Relaxed crystal structures

Ti3SnO8 (Cmmm), relaxed in PBE0:
{"group": "Cmmm", "cell": {"a": 6.541, "b": 6.537, "c": 6.018}, "sites": [["Sn", "2a", 0, 0, 0], ["Ti", "2d", 0, 0, 0.5], ["Ti", "4l", 0, 0.5, 0.255], ["O", "4g", 0.3128, 0, 0], ["O", "4h", 0.3059, 0, 0.5], ["O", "8n", 0, 0.1994, 0.2619]]}

Ti3GeO8 (Amm2), relaxed in r2SCAN:
{"group": "Amm2", "cell": {"a": 5.885, "b": 6.417, "c": 6.459}, "sites": [["Ge", "2a", 0, 0, 0], ["Ti", "2b", 0.5, 0, 0.0222], ["Ti", "4c", 0.248, 0, 0.5138], ["O", "4d", 0, 0.2992, 0.0013], ["O", "4e", 0.5, 0.305, 0.0012], ["O", "4c", 0.2412, 0, 0.1936], ["O", "4c", 0.2425, 0, 0.8086]]}

Hf3SnO8 (P1), no spin, relaxed in r2SCAN:
{"group": "P1", "cell": {"a": 5.134, "b": 5.092, "c": 5.395, "alpha": 89.65, "beta": 97.19, "gamma": 88.42}, "sites": [["Sn", "1a", 0.275, 0.04, 0.208], ["Hf", "1a", 0.7474, 0.5513, 0.3104], ["Hf", "1a", 0.7427, 0.9861, 0.8029], ["Hf", "1a", 0.2879, 0.4848, 0.7303], ["O", "1a", 0.0976, 0.3277, 0.3877], ["O", "1a", 0.9551, 0.8167, 0.1374], ["O", "1a", 0.9627, 0.7218, 0.6365], ["O", "1a", 0.078, 0.211, 0.8822], ["O", "1a", 0.474, 0.8041, 0.4826], ["O", "1a", 0.5648, 0.2595, 0.074], ["O", "1a", 0.5992, 0.306, 0.587], ["O", "1a", 0.4732, 0.7574, 0.9838]]}
